Relaxed structures from a DFT study of Cu on Se's site in free-standing monolayer 2H-WSe2

They can include metastable forms and reference structures, such as a clean host or a free molecule. Learned potentials proposed many of the starting structures, and made any amorphous part.

A slab (CuSe71W36, charge +2, net moment 1 μB), relaxed in r2SCAN+rVV10:
108
Lattice="19.7951 0 0 -9.8975 17.143 0 0 0 19" pbc="T T F"
Se 0.001 1.906 7.73
Se 3.302 1.918 7.809
Se 16.495 1.918 7.809
Se -1.662 4.751 7.805
Se 1.663 4.752 7.805
Se -8.265 16.183 7.813
Se 8.266 16.183 7.813
Se 6.595 1.91 7.866
Se 9.898 1.912 7.878
Se 13.201 1.909 7.866
Se 4.952 4.765 7.868
Se 8.252 4.762 7.881
Se 11.545 4.762 7.881
Se 14.844 4.765 7.868
Se -3.307 7.611 7.868
Se 0 7.616 7.862
Se 3.308 7.611 7.868
Se 6.599 7.618 7.88
Se 9.898 7.621 7.885
Se 13.197 7.617 7.88
Se -4.952 10.476 7.88
Se -1.65 10.473 7.869
Se 1.65 10.473 7.869
Se 4.953 10.476 7.88
Se 8.252 10.473 7.882
Se 11.544 10.473 7.882
Se -6.604 13.331 7.871
Se -3.304 13.33 7.87
Se 0 13.335 7.872
Se 3.305 13.33 7.87
Se 6.605 13.331 7.871
Se 9.898 13.333 7.867
Se -4.95 16.194 7.857
Se -1.648 16.192 7.871
Se 1.649 16.192 7.871
Se 4.951 16.193 7.857
W 0 0.062 9.439
W -1.603 2.829 9.43
W 1.604 2.83 9.43
W 3.26 0.018 9.49
W 6.591 0.006 9.53
W 9.898 0.006 9.54
W 13.205 0.006 9.53
W 16.536 0.018 9.49
W 4.929 2.855 9.524
W 8.238 2.854 9.544
W 11.558 2.854 9.544
W 14.867 2.855 9.524
W -3.279 5.692 9.524
W 0 5.664 9.489
W 3.281 5.693 9.524
W 6.599 5.712 9.545
W 13.198 5.711 9.545
W -4.946 8.567 9.545
W -1.656 8.56 9.53
W 1.657 8.56 9.53
W 4.947 8.567 9.545
W -3.296 11.426 9.54
W 0 11.426 9.536
W 3.297 11.425 9.54
W 6.606 11.431 9.545
W 9.898 11.438 9.546
W 13.19 11.431 9.546
W -8.257 14.305 9.527
W -4.957 14.294 9.531
W -1.657 14.284 9.536
W 1.658 14.284 9.536
W 4.957 14.294 9.531
W 8.258 14.305 9.526
W 9.898 5.717 9.551
W 8.245 8.569 9.551
W 11.552 8.569 9.552
Se 3.219 1.901 11.155
Se 6.573 1.903 11.202
Se 9.898 1.906 11.209
Se 13.223 1.903 11.202
Se 16.577 1.901 11.155
Se -1.603 4.687 11.159
Se 1.605 4.688 11.159
Se 4.933 4.754 11.197
Se 8.245 4.757 11.214
Se 11.551 4.757 11.214
Se 14.863 4.754 11.197
Se -3.289 7.595 11.2
Se 0.001 7.578 11.173
Se 3.29 7.595 11.2
Se 6.591 7.614 11.216
Se 9.898 7.621 11.219
Se 13.205 7.614 11.216
Se -4.947 10.478 11.209
Se -1.645 10.464 11.203
Se 1.646 10.464 11.202
Se 4.948 10.478 11.209
Se 8.251 10.48 11.216
Se 11.545 10.48 11.216
Se -3.309 13.337 11.203
Se 0 13.335 11.201
Se 3.31 13.337 11.202
Se -6.608 13.353 11.2
Se 6.609 13.353 11.2
Se 9.898 13.354 11.203
Se -4.982 16.213 11.178
Se -1.657 16.192 11.2
Se 1.658 16.192 11.2
Se 4.983 16.212 11.178
Se -8.288 16.263 11.16
Se 8.288 16.262 11.16
Cu 0.001 1.921 11.27

A slab (CuSe71W36, charge +1), relaxed in r2SCAN+rVV10:
108
Lattice="19.7951 0 0 -9.8975 17.143 0 0 0 19" pbc="T T F"
Se 0.001 1.904 7.735
Se 3.302 1.92 7.819
Se 16.495 1.92 7.821
Se -1.664 4.754 7.82
Se 1.664 4.756 7.819
Se -8.261 16.18 7.821
Se 8.261 16.181 7.82
Se 6.599 1.911 7.883
Se 9.898 1.909 7.895
Se 13.197 1.911 7.883
Se 4.954 4.764 7.882
Se 8.251 4.764 7.897
Se 11.546 4.764 7.898
Se 14.842 4.764 7.883
Se -3.305 7.615 7.883
Se 0 7.618 7.872
Se 3.305 7.615 7.883
Se 6.602 7.619 7.897
Se 9.898 7.619 7.903
Se 13.194 7.619 7.898
Se -4.953 10.473 7.896
Se -1.652 10.475 7.885
Se 1.652 10.475 7.885
Se 4.953 10.473 7.895
Se 8.25 10.473 7.897
Se 11.546 10.473 7.898
Se -6.605 13.329 7.883
Se -3.301 13.331 7.885
Se 0 13.333 7.888
Se 3.301 13.331 7.885
Se 6.605 13.329 7.883
Se 9.898 13.327 7.882
Se -4.948 16.19 7.872
Se -1.649 16.193 7.885
Se 1.649 16.193 7.885
Se 4.949 16.19 7.872
W -0.001 0.057 9.439
W -1.599 2.827 9.44
W 1.602 2.829 9.437
W 3.261 0.021 9.499
W 6.591 0.006 9.543
W 13.205 0.006 9.544
W 16.534 0.021 9.499
W 4.926 2.854 9.536
W 14.869 2.853 9.536
W -3.285 5.695 9.537
W 0 5.669 9.499
W 3.286 5.695 9.536
W -1.651 8.561 9.544
W 1.651 8.561 9.543
W -8.257 14.306 9.537
W -4.958 14.289 9.544
W 4.958 14.289 9.543
W 8.257 14.306 9.536
W 9.898 0 9.554
W 8.242 2.858 9.559
W 11.554 2.858 9.559
W 6.596 5.712 9.559
W 9.898 5.713 9.567
W 13.2 5.712 9.56
W -4.946 8.564 9.56
W 4.947 8.565 9.559
W 8.248 8.571 9.567
W 11.548 8.571 9.568
W -6.602 11.433 9.56
W -3.3 11.427 9.555
W 0 11.423 9.551
W 3.3 11.428 9.554
W 6.603 11.433 9.559
W 9.898 11.431 9.56
W -1.653 14.288 9.551
W 1.654 14.287 9.55
Se 3.215 1.902 11.164
Se 6.573 1.904 11.212
Se 9.898 1.903 11.222
Se 13.222 1.904 11.212
Se 16.581 1.901 11.165
Se -1.605 4.689 11.165
Se 1.606 4.689 11.164
Se 4.932 4.752 11.209
Se 8.243 4.758 11.229
Se 11.553 4.758 11.229
Se 14.863 4.752 11.21
Se -3.286 7.597 11.212
Se 0 7.577 11.187
Se 3.287 7.597 11.211
Se 6.593 7.615 11.229
Se 9.898 7.619 11.234
Se 13.202 7.615 11.23
Se -4.948 10.476 11.222
Se -1.648 10.466 11.215
Se 1.648 10.466 11.214
Se 4.948 10.476 11.222
Se 8.248 10.482 11.229
Se 11.547 10.482 11.229
Se -3.307 13.339 11.215
Se 0 13.333 11.214
Se 3.307 13.339 11.214
Se -6.611 13.355 11.212
Se 6.611 13.355 11.211
Se 9.897 13.352 11.21
Se -4.984 16.211 11.187
Se -1.659 16.194 11.215
Se 1.659 16.193 11.214
Se 4.984 16.21 11.187
Se -8.289 16.265 11.165
Se 8.288 16.263 11.164
Cu 0.011 1.905 11.265

A slab (CuSe71W36, charge +1, net moment 2 μB), relaxed in r2SCAN+rVV10:
108
Lattice="19.7951 0 0 -9.8975 17.143 0 0 0 19" pbc="T T F"
Se -0.007 1.925 7.771
Se 3.338 1.897 7.793
Se 16.449 1.893 7.783
Se -1.659 4.775 7.808
Se 1.658 4.752 7.827
Se -8.262 16.193 7.838
Se 8.273 16.2 7.847
Se 6.609 1.903 7.868
Se 9.896 1.905 7.876
Se 13.184 1.904 7.865
Se 4.954 4.766 7.871
Se 8.252 4.766 7.883
Se 11.539 4.765 7.88
Se 14.834 4.769 7.863
Se -3.308 7.617 7.874
Se 0.001 7.615 7.87
Se 3.307 7.611 7.881
Se 6.6 7.622 7.893
Se 9.895 7.628 7.894
Se 13.192 7.626 7.887
Se -4.956 10.479 7.889
Se -1.648 10.47 7.883
Se 1.653 10.467 7.886
Se 4.955 10.477 7.895
Se 8.252 10.483 7.899
Se 11.542 10.482 7.896
Se -6.606 13.336 7.883
Se -3.299 13.323 7.88
Se 0.002 13.326 7.881
Se 3.305 13.324 7.884
Se 6.61 13.336 7.888
Se 9.896 13.344 7.89
Se -4.939 16.181 7.86
Se -1.642 16.183 7.872
Se 1.646 16.181 7.873
Se 4.945 16.183 7.865
W 1.684 2.787 9.435
W 18.093 2.825 9.414
W 3.289 0.018 9.499
W 9.9 -0.001 9.541
W 13.194 0 9.531
W 16.511 0.024 9.501
W 0.023 0.086 9.478
W 4.94 2.847 9.521
W 8.246 2.856 9.543
W 11.546 2.855 9.542
W 14.855 2.85 9.514
W -0.003 5.681 9.503
W 3.287 5.69 9.529
W 6.6 5.708 9.549
W 13.191 5.712 9.543
W 16.505 5.694 9.519
W -1.652 8.556 9.54
W 1.652 8.552 9.544
W 0.002 11.422 9.549
W -8.25 14.312 9.544
W -4.949 14.288 9.54
W -1.651 14.281 9.543
W 1.653 14.28 9.545
W 4.955 14.29 9.544
W 8.255 14.315 9.546
W -3.295 17.139 9.531
W 9.897 5.719 9.553
W -4.947 8.572 9.551
W 4.946 8.568 9.558
W 8.246 8.575 9.563
W 11.547 8.574 9.56
W -6.603 11.437 9.557
W -3.298 11.421 9.55
W 3.298 11.423 9.555
W 6.604 11.436 9.562
W 9.899 11.444 9.563
Se 3.264 1.887 11.179
Se 6.585 1.899 11.197
Se 9.897 1.902 11.209
Se 13.212 1.904 11.195
Se 16.535 1.901 11.171
Cu -0.024 2.016 11.19
Se -1.622 4.675 11.154
Se 1.612 4.66 11.156
Se 4.937 4.746 11.198
Se 14.855 4.749 11.189
Se 8.248 4.756 11.216
Se 11.549 4.756 11.213
Se -3.293 7.588 11.203
Se -0.002 7.578 11.191
Se 3.29 7.587 11.21
Se 6.593 7.611 11.222
Se 9.897 7.62 11.226
Se 13.202 7.613 11.217
Se -4.948 10.477 11.219
Se -1.646 10.46 11.212
Se 1.647 10.459 11.215
Se 4.948 10.477 11.224
Se 8.251 10.485 11.229
Se 11.547 10.483 11.227
Se -3.302 13.333 11.21
Se 0 13.331 11.211
Se 3.306 13.336 11.214
Se -6.602 13.357 11.213
Se 6.608 13.359 11.217
Se 9.899 13.365 11.218
Se -4.964 16.204 11.184
Se -1.651 16.19 11.204
Se 1.655 16.19 11.206
Se 4.969 16.21 11.186
Se -8.266 16.271 11.179
Se 8.287 16.283 11.172

A slab (CuSe71W36, net moment 1 μB), relaxed in r2SCAN+rVV10:
108
Lattice="19.7951 0 0 -9.8975 17.143 0 0 0 19" pbc="T T F"
Se -0.014 1.889 7.761
Se 3.282 1.918 7.844
Se 16.495 1.917 7.826
Se 1.654 4.749 7.836
Se -1.666 4.795 7.796
Se -8.221 16.153 7.789
Se 8.245 16.171 7.81
Se 6.59 1.912 7.895
Se 9.895 1.91 7.908
Se 13.198 1.911 7.889
Se 4.944 4.757 7.898
Se 8.242 4.759 7.911
Se 11.541 4.761 7.904
Se 14.838 4.765 7.878
Se -3.306 7.63 7.873
Se 0.004 7.634 7.865
Se 3.302 7.611 7.891
Se 6.595 7.611 7.908
Se 9.892 7.612 7.908
Se 13.191 7.617 7.894
Se -4.948 10.474 7.886
Se -1.646 10.485 7.88
Se 1.657 10.481 7.888
Se 4.951 10.469 7.901
Se 8.245 10.465 7.898
Se 11.546 10.466 7.891
Se -6.59 13.318 7.87
Se -3.29 13.334 7.881
Se 0.007 13.339 7.892
Se 3.304 13.335 7.892
Se 6.601 13.324 7.881
Se 9.898 13.317 7.87
Se -4.937 16.189 7.869
Se -1.643 16.196 7.893
Se 1.653 16.196 7.895
Se 4.954 16.194 7.878
W -1.604 2.908 9.431
W -9.849 17.126 9.415
W 6.594 0.002 9.55
W 16.537 0.018 9.502
W 1.563 2.829 9.468
W 4.917 2.848 9.549
W 14.87 2.859 9.532
W -3.285 5.713 9.523
W -0.012 5.695 9.498
W 3.275 5.695 9.547
W -1.651 8.573 9.536
W 1.65 8.569 9.545
W -6.598 11.427 9.549
W -3.296 11.43 9.548
W -8.242 14.293 9.516
W -4.95 14.284 9.536
W 4.962 14.291 9.547
W 8.259 14.298 9.523
W -6.627 17.14 9.499
W 9.901 0.001 9.564
W 13.21 0.007 9.551
W 8.237 2.854 9.572
W 11.556 2.857 9.568
W 6.587 5.707 9.573
W 9.894 5.71 9.575
W 13.199 5.715 9.558
W -4.947 8.57 9.551
W 4.942 8.563 9.567
W 8.244 8.567 9.572
W 11.547 8.569 9.565
W 0.003 11.429 9.551
W 3.302 11.431 9.559
W 6.602 11.431 9.561
W 9.9 11.425 9.552
W -1.648 14.289 9.553
W 1.658 14.29 9.558
Cu -0.07 1.841 11.188
Se 3.196 1.887 11.168
Se 6.566 1.898 11.222
Se 9.899 1.903 11.231
Se 13.232 1.908 11.216
Se 16.601 1.923 11.154
Se -1.615 4.731 11.174
Se 1.584 4.7 11.174
Se 4.918 4.746 11.221
Se 8.238 4.756 11.239
Se 11.557 4.76 11.232
Se 14.87 4.758 11.201
Se -3.288 7.607 11.202
Se -0.004 7.594 11.186
Se 3.279 7.598 11.218
Se 6.589 7.614 11.237
Se 9.898 7.618 11.236
Se 13.205 7.618 11.224
Se -4.945 10.478 11.214
Se -1.648 10.471 11.21
Se 1.649 10.471 11.217
Se 4.949 10.477 11.226
Se 8.251 10.483 11.227
Se 11.55 10.481 11.221
Se -6.606 13.346 11.2
Se -3.305 13.337 11.211
Se 0.003 13.335 11.218
Se 3.313 13.342 11.22
Se 9.905 13.35 11.193
Se 6.62 13.356 11.209
Se -8.268 16.228 11.167
Se -4.978 16.199 11.187
Se -1.656 16.191 11.221
Se 1.666 16.196 11.223
Se 4.993 16.213 11.191
Se 8.313 16.255 11.154

A slab (CuSe71W36, charge +1), relaxed in HSE06:
108
Lattice="19.7233 0 0 -9.8616 17.0809 0 0 0 19" pbc="T T F"
Se 0 1.897 7.693
Se 3.285 1.916 7.777
Se 6.573 1.905 7.835
Se 9.861 1.903 7.847
Se 13.15 1.905 7.834
Se 16.438 1.916 7.776
Se -1.659 4.733 7.777
Se 1.659 4.733 7.776
Se 4.936 4.747 7.835
Se 8.22 4.747 7.85
Se 11.503 4.747 7.849
Se 14.788 4.747 7.834
Se -3.293 7.587 7.835
Se 0 7.59 7.823
Se 3.293 7.587 7.835
Se 6.578 7.591 7.85
Se 13.146 7.592 7.849
Se -4.935 10.436 7.847
Se -1.646 10.437 7.837
Se 1.646 10.437 7.837
Se 4.935 10.435 7.847
Se 8.219 10.435 7.85
Se 11.504 10.435 7.849
Se -6.582 13.282 7.835
Se -3.29 13.283 7.837
Se 0 13.285 7.839
Se 3.289 13.283 7.836
Se 6.581 13.282 7.835
Se 9.862 13.279 7.835
Se -8.235 16.124 7.777
Se -4.932 16.132 7.824
Se -1.644 16.134 7.837
Se 1.643 16.134 7.836
Se 4.932 16.132 7.823
Se 8.235 16.124 7.776
Se 9.862 7.591 7.855
W 3.249 0.022 9.449
W 16.474 0.022 9.448
W -0.001 0.062 9.394
W -1.59 2.815 9.393
W 1.59 2.816 9.393
W 0 5.649 9.449
W 6.566 0.006 9.492
W 9.861 0.001 9.502
W 13.157 0.006 9.491
W 4.908 2.845 9.486
W 8.211 2.848 9.508
W 11.512 2.848 9.507
W 14.815 2.845 9.485
W -3.275 5.675 9.486
W 3.275 5.675 9.486
W 6.572 5.692 9.509
W 9.862 5.692 9.516
W 13.152 5.692 9.508
W -4.928 8.533 9.507
W -1.645 8.53 9.491
W 1.645 8.53 9.492
W 4.928 8.534 9.508
W 8.217 8.541 9.516
W 11.506 8.541 9.516
W -6.579 11.392 9.508
W -3.288 11.386 9.502
W 0 11.382 9.499
W 3.288 11.386 9.502
W 6.579 11.392 9.508
W 9.862 11.39 9.509
W -4.94 14.238 9.492
W -1.648 14.236 9.499
W 1.648 14.236 9.498
W 4.94 14.238 9.491
W -8.228 14.254 9.486
W 8.228 14.254 9.486
Se 3.206 1.895 11.112
Se 16.517 1.895 11.111
Se -1.6 4.675 11.111
Se 1.6 4.676 11.112
Se 0 7.551 11.132
Se -8.256 16.204 11.112
Se -4.966 16.152 11.132
Se 4.965 16.152 11.131
Se 8.255 16.203 11.112
Se 6.55 1.897 11.157
Se 9.862 1.896 11.166
Se 13.173 1.897 11.156
Se 4.915 4.735 11.157
Se 8.213 4.741 11.174
Se 11.511 4.741 11.174
Se 14.808 4.735 11.156
Se -3.275 7.57 11.157
Se 3.275 7.571 11.157
Se 6.569 7.588 11.174
Se 9.862 7.591 11.179
Se 13.155 7.588 11.174
Se -4.93 10.438 11.166
Se -1.642 10.428 11.159
Se 1.642 10.428 11.159
Se 4.93 10.439 11.166
Se 8.218 10.444 11.174
Se 11.505 10.444 11.174
Se -6.586 13.306 11.157
Se -3.295 13.291 11.159
Se 0 13.285 11.158
Se 3.295 13.291 11.158
Se 6.586 13.306 11.157
Se 9.861 13.303 11.157
Se -1.653 16.135 11.159
Se 1.653 16.135 11.158
Cu 0.002 1.897 11.307

A slab (CuSe71W36, net moment 1 μB), relaxed in HSE06:
108
Lattice="19.7233 0 0 -9.8616 17.0809 0 0 0 19" pbc="T T F"
Se -0.016 1.884 7.743
Se 3.267 1.912 7.824
Se 16.436 1.91 7.809
Se 1.647 4.726 7.82
Se -1.661 4.774 7.781
Se 0.003 7.603 7.844
Se -6.569 13.272 7.85
Se -8.197 16.098 7.775
Se -4.922 16.131 7.846
Se 8.219 16.117 7.798
Se 6.565 1.905 7.869
Se 9.859 1.903 7.879
Se 13.151 1.905 7.864
Se 4.924 4.74 7.873
Se 8.211 4.743 7.883
Se 11.499 4.745 7.877
Se 14.785 4.748 7.856
Se -3.295 7.6 7.852
Se 3.289 7.581 7.867
Se 6.57 7.585 7.881
Se 9.856 7.586 7.881
Se 13.143 7.591 7.869
Se -4.931 10.437 7.864
Se -1.641 10.445 7.857
Se 1.65 10.442 7.864
Se 4.933 10.432 7.876
Se 8.215 10.429 7.873
Se 11.504 10.43 7.867
Se -3.281 13.285 7.857
Se 0.006 13.29 7.866
Se 3.293 13.287 7.867
Se 6.578 13.279 7.859
Se 9.862 13.272 7.85
Se -1.638 16.137 7.866
Se 1.648 16.138 7.869
Se 4.937 16.137 7.855
W 1.557 2.811 9.447
W -1.597 2.894 9.411
W -9.81 17.077 9.399
W 3.259 -0.001 9.475
W 6.569 0.002 9.521
W 9.864 0.001 9.533
W 13.161 0.007 9.523
W 16.474 0.019 9.481
W 4.9 2.839 9.522
W 8.207 2.845 9.54
W 11.512 2.847 9.537
W 14.814 2.85 9.507
W -3.275 5.692 9.501
W -0.012 5.674 9.475
W 3.264 5.673 9.521
W 6.563 5.687 9.542
W 9.857 5.69 9.543
W 13.15 5.695 9.53
W -4.93 8.539 9.525
W -1.645 8.541 9.511
W 1.643 8.537 9.519
W 4.924 8.532 9.538
W 8.213 8.537 9.542
W 11.505 8.538 9.536
W -6.575 11.387 9.524
W -3.285 11.389 9.521
W 0.003 11.388 9.523
W 3.289 11.389 9.53
W 6.578 11.39 9.533
W 9.863 11.385 9.526
W -8.214 14.242 9.496
W -4.933 14.233 9.51
W -1.643 14.237 9.524
W 1.651 14.239 9.528
W 4.943 14.24 9.52
W 8.229 14.246 9.501
Se 3.191 1.88 11.142
Se 16.533 1.917 11.129
Se -1.611 4.715 11.149
Se 1.579 4.682 11.146
Se -8.235 16.17 11.144
Se 8.281 16.195 11.128
Se 6.545 1.892 11.189
Se 9.862 1.897 11.196
Se 13.18 1.902 11.184
Se 4.903 4.73 11.191
Se 8.209 4.739 11.203
Se 11.512 4.743 11.198
Se 14.812 4.742 11.173
Se -3.278 7.581 11.174
Se -0.004 7.567 11.157
Se 3.268 7.572 11.187
Se 6.565 7.587 11.202
Se 9.861 7.591 11.201
Se 13.155 7.591 11.193
Se -4.928 10.44 11.184
Se -1.642 10.434 11.18
Se 1.642 10.433 11.185
Se 4.93 10.439 11.193
Se 8.22 10.444 11.195
Se 11.507 10.443 11.191
Se -6.581 13.298 11.172
Se -3.292 13.29 11.18
Se 0.002 13.287 11.185
Se 3.3 13.294 11.187
Se 6.594 13.306 11.18
Se 9.868 13.3 11.167
Se -4.959 16.141 11.158
Se -1.65 16.134 11.187
Se 1.657 16.137 11.189
Se 4.972 16.154 11.162
Cu -0.065 1.847 11.257

A slab (CuSe71W36, charge -1, net moment 2 μB), relaxed in r2SCAN+rVV10:
108
Lattice="19.7951 0 0 -9.8975 17.143 0 0 0 19" pbc="T T F"
Se 0.002 1.904 7.789
Se 3.325 1.9 7.801
Se 16.473 1.9 7.801
Se -1.657 4.784 7.801
Se 1.657 4.785 7.801
Se -8.231 16.173 7.801
Se 8.231 16.171 7.799
Se 6.606 1.905 7.864
Se 9.898 1.905 7.879
Se 13.191 1.905 7.864
Se 4.953 4.764 7.863
Se 8.25 4.762 7.879
Se 11.546 4.762 7.88
Se 14.843 4.764 7.864
Se -3.303 7.624 7.864
Se 0 7.628 7.855
Se 3.304 7.624 7.863
Se 6.6 7.62 7.879
Se 9.898 7.619 7.885
Se 13.196 7.62 7.879
Se -4.949 10.475 7.878
Se -1.65 10.48 7.87
Se 1.651 10.48 7.869
Se 4.95 10.475 7.877
Se 8.248 10.474 7.878
Se 11.548 10.474 7.879
Se -6.595 13.327 7.864
Se -3.295 13.33 7.87
Se 0 13.333 7.874
Se 3.296 13.33 7.869
Se 6.596 13.326 7.863
Se 9.898 13.329 7.863
Se -4.94 16.186 7.856
Se -1.645 16.189 7.87
Se 1.645 16.189 7.87
Se 4.94 16.185 7.855
W 1.664 2.864 9.429
W 18.136 2.863 9.43
W 9.895 17.128 9.428
W 3.285 0.01 9.489
W 6.599 0 9.527
W 13.196 0 9.526
W 16.512 0.007 9.488
W 4.937 2.847 9.512
W 14.859 2.846 9.512
W 8.245 2.855 9.541
W 11.552 2.855 9.541
W -3.284 5.709 9.512
W -0.001 5.697 9.489
W 3.284 5.709 9.511
W 6.596 5.713 9.538
W 9.898 5.712 9.547
W 13.2 5.713 9.538
W -4.945 8.569 9.54
W -1.65 8.571 9.526
W 1.651 8.571 9.526
W 4.946 8.569 9.54
W 8.247 8.572 9.547
W 11.549 8.572 9.547
W -6.599 11.433 9.54
W -3.296 11.429 9.539
W 0 11.427 9.536
W 3.297 11.43 9.538
W 6.599 11.432 9.54
W 9.897 11.431 9.537
W -8.244 14.302 9.511
W -4.949 14.285 9.527
W -1.65 14.286 9.537
W 1.651 14.286 9.536
W 4.949 14.284 9.526
W 8.245 14.301 9.511
W 0 17.14 9.539
Cu 0.006 1.902 11.101
Se 3.235 1.904 11.156
Se 6.577 1.903 11.192
Se 9.898 1.902 11.203
Se 13.219 1.902 11.192
Se 16.562 1.902 11.155
Se -1.615 4.706 11.156
Se 1.616 4.707 11.155
Se 14.868 4.749 11.181
Se 4.928 4.75 11.18
Se 8.241 4.758 11.207
Se 11.554 4.758 11.207
Se -3.286 7.601 11.192
Se 0 7.593 11.172
Se 3.287 7.601 11.191
Se 6.592 7.615 11.206
Se 9.898 7.619 11.211
Se 13.203 7.615 11.207
Se -4.947 10.477 11.203
Se -1.647 10.469 11.199
Se 1.649 10.469 11.199
Se 4.947 10.477 11.203
Se 8.248 10.484 11.206
Se 11.547 10.484 11.206
Se -3.304 13.337 11.2
Se 0 13.333 11.2
Se 3.304 13.338 11.199
Se -6.607 13.353 11.192
Se 6.608 13.352 11.191
Se 9.898 13.357 11.18
Se -8.28 16.249 11.154
Se -4.971 16.203 11.172
Se -1.656 16.192 11.2
Se 1.656 16.192 11.2
Se 4.972 16.203 11.171
Se 8.278 16.246 11.155

A slab (CuSe71W36, charge -1), relaxed in r2SCAN+rVV10:
108
Lattice="19.7951 0 0 -9.8975 17.143 0 0 0 19" pbc="T T F"
Se -0.002 1.87 7.773
Se -1.654 4.802 7.799
Se 1.653 4.796 7.803
Se 0.001 7.66 7.846
Se -8.219 16.137 7.786
Se 8.223 16.139 7.789
Se 3.253 1.918 7.858
Se 6.58 1.91 7.889
Se 9.898 1.911 7.903
Se 13.215 1.911 7.888
Se 16.541 1.919 7.856
Se 4.938 4.753 7.887
Se 8.242 4.754 7.904
Se 11.552 4.754 7.904
Se 14.856 4.755 7.885
Se -3.302 7.627 7.871
Se 3.302 7.624 7.873
Se 6.595 7.606 7.892
Se 9.897 7.602 7.899
Se 13.2 7.607 7.891
Se -4.946 10.471 7.88
Se -1.651 10.495 7.869
Se 1.653 10.495 7.87
Se 4.947 10.47 7.881
Se 8.244 10.454 7.882
Se 11.551 10.455 7.881
Se -6.589 13.311 7.861
Se -3.296 13.339 7.874
Se 0.001 13.348 7.88
Se 3.298 13.339 7.875
Se 6.591 13.312 7.862
Se 9.898 13.3 7.851
Se -4.947 16.193 7.861
Se -1.65 16.202 7.887
Se 1.652 16.202 7.887
Se 4.95 16.194 7.863
W 9.904 17.067 9.401
W 6.584 0.002 9.545
W 13.213 0.003 9.545
W 4.909 2.85 9.539
W -1.525 2.949 9.457
W 1.519 2.94 9.461
W 14.886 2.851 9.537
W -3.27 5.715 9.529
W -0.002 5.737 9.489
W 3.269 5.713 9.531
W -4.943 8.569 9.547
W -1.649 8.587 9.527
W 1.649 8.586 9.528
W 4.943 8.568 9.549
W -3.299 11.436 9.54
W 0.001 11.44 9.538
W 3.3 11.436 9.541
W 6.598 11.422 9.542
W 9.898 11.411 9.535
W 13.199 11.422 9.541
W -4.953 14.287 9.529
W -1.652 14.293 9.545
W 1.654 14.293 9.545
W 4.955 14.287 9.53
W 8.248 14.275 9.502
W 11.55 14.275 9.502
W -6.64 17.115 9.496
W 6.642 17.118 9.497
W 9.898 0.002 9.557
W 8.232 2.85 9.565
W 11.563 2.85 9.564
W 6.582 5.707 9.559
W 9.897 5.703 9.567
W 13.212 5.708 9.558
W 8.243 8.56 9.557
W 11.552 8.56 9.556
Cu -0.009 1.786 11.127
Se 3.152 1.907 11.136
Se 16.644 1.912 11.135
Se 6.554 1.9 11.215
Se 9.898 1.903 11.224
Se 13.242 1.901 11.215
Se 4.909 4.748 11.206
Se -1.583 4.761 11.191
Se 1.58 4.758 11.191
Se 8.234 4.754 11.227
Se 11.561 4.755 11.226
Se 14.886 4.75 11.204
Se -3.281 7.615 11.199
Se 0 7.626 11.179
Se 3.281 7.614 11.2
Se 6.586 7.613 11.22
Se 9.898 7.613 11.223
Se 13.21 7.614 11.219
Se -4.945 10.479 11.207
Se -1.648 10.483 11.201
Se 1.649 10.483 11.201
Se 4.946 10.478 11.208
Se 8.247 10.474 11.21
Se 11.549 10.474 11.209
Se -6.609 13.342 11.191
Se -3.309 13.342 11.203
Se 0.001 13.34 11.206
Se 3.311 13.343 11.204
Se 6.611 13.343 11.192
Se 9.899 13.335 11.174
Se -8.294 16.21 11.156
Se -4.987 16.2 11.185
Se -1.661 16.195 11.213
Se 1.663 16.195 11.213
Se 4.99 16.202 11.185
Se 8.301 16.213 11.155
